Relaxed surfaces of Nb10CrVAsTe15 (Pm)

Miller indices refer to the conventional cell with roughly a = 10.7 Å, b = 7.4 Å, c = 10.6 Å, beta = 119.9°. A slab's termination, or an adsorbate's site, needn't be the most stable one. Unless it was free, the lattice is the bulk crystal's, which may come from another functional.

A (10-1) slab (1 As, 1 Cr, 10 Nb, 15 Te and 1 V atoms, net moment 6.2 μB), relaxed in r2SCAN with the first 10 atoms held:
28
Lattice="7.4755 0 0 0 10.6699 0 0 0 22.4937" pbc="T T F"
Te 1.842 8.754 10.916
Te 5.633 8.754 10.916
Te 0 1.284 11.494
Te 3.738 1.407 11.543
Te 3.738 5.468 11.554
As 0 5.448 11.665
Nb 1.742 3.378 12.005
Nb 5.734 3.378 12.005
Nb 0 9.324 12.925
Nb 3.738 9.345 12.873
Te 0 7.302 7.738
Cr 0 4.703 7.763
V 3.738 4.688 7.869
Te 3.738 7.257 8.04
Te 1.842 3.306 9.003
Te 5.633 3.306 9.003
Nb 1.616 6.096 9.689
Nb 5.859 6.096 9.689
Nb 1.743 6.89 13.031
Nb 5.733 6.89 13.031
Nb 0 2.18 14.028
Nb 3.738 2.199 14.063
Te 1.887 0.119 14.737
Te 5.588 0.119 14.737
Te 1.856 4.18 14.698
Te 5.62 4.18 14.698
Te 3.738 7.542 14.931
Te 0 7.588 15.066

A (10-1) slab (1 As, 1 Cr, 10 Nb, 15 Te and 1 V atoms, net moment 6.2 μB), relaxed in r2SCAN with the first 18 atoms held:
28
Lattice="7.4755 0 0 0 10.6699 0 0 0 22.4937" pbc="T T F"
Te 0 7.588 6.178
Te 3.738 7.542 6.313
Te 1.887 0.119 6.507
Te 5.588 0.119 6.507
Te 1.856 4.18 6.546
Te 5.62 4.18 6.546
Nb 0 2.18 7.216
Nb 3.738 2.199 7.181
Nb 1.743 6.89 8.213
Nb 5.733 6.89 8.213
Nb 0 9.324 8.318
Nb 3.738 9.345 8.37
Nb 1.742 3.378 9.239
Nb 5.734 3.378 9.239
As 0 5.448 9.579
Te 0 1.284 9.749
Te 3.738 1.407 9.701
Te 3.738 5.468 9.69
Te 1.838 8.715 10.312
Te 5.637 8.715 10.312
Nb 1.617 6.086 11.557
Nb 5.858 6.086 11.557
Te 1.843 3.298 12.242
Te 5.632 3.298 12.242
Te 3.738 7.248 13.208
V 3.738 4.678 13.379
Cr 0 4.692 13.482
Te 0 7.292 13.508

A (10-1) slab with N added as an adsorbate (1 As, 1 Cr, 1 N, 10 Nb, 15 Te and 1 V atoms, net moment 4.2 μB), relaxed in r2SCAN with the first 18 atoms held:
29
Lattice="7.4755 0 0 0 10.6699 0 0 0 22.4937" pbc="T T F"
Te 0 7.588 6.178
Te 3.738 7.542 6.313
Te 1.887 0.119 6.507
Te 5.588 0.119 6.507
Te 1.856 4.18 6.546
Te 5.62 4.18 6.546
Nb 0 2.18 7.216
Nb 3.738 2.199 7.181
Nb 1.743 6.89 8.213
Nb 5.733 6.89 8.213
Nb 0 9.324 8.318
Nb 3.738 9.345 8.37
Nb 1.742 3.378 9.239
Nb 5.734 3.378 9.239
As 0 5.448 9.579
Te 0 1.284 9.749
Te 3.738 1.407 9.701
Te 3.738 5.468 9.69
Te 1.847 8.717 10.314
Te 5.628 8.716 10.314
Nb 1.58 6.079 11.522
Nb 5.895 6.078 11.523
Te 1.849 3.314 12.228
Te 5.624 3.315 12.231
Te 3.738 7.125 13.236
Te 0 7.278 13.482
V 3.734 4.548 13.552
Cr 0.001 4.662 13.566
N 3.73 4.144 15.045
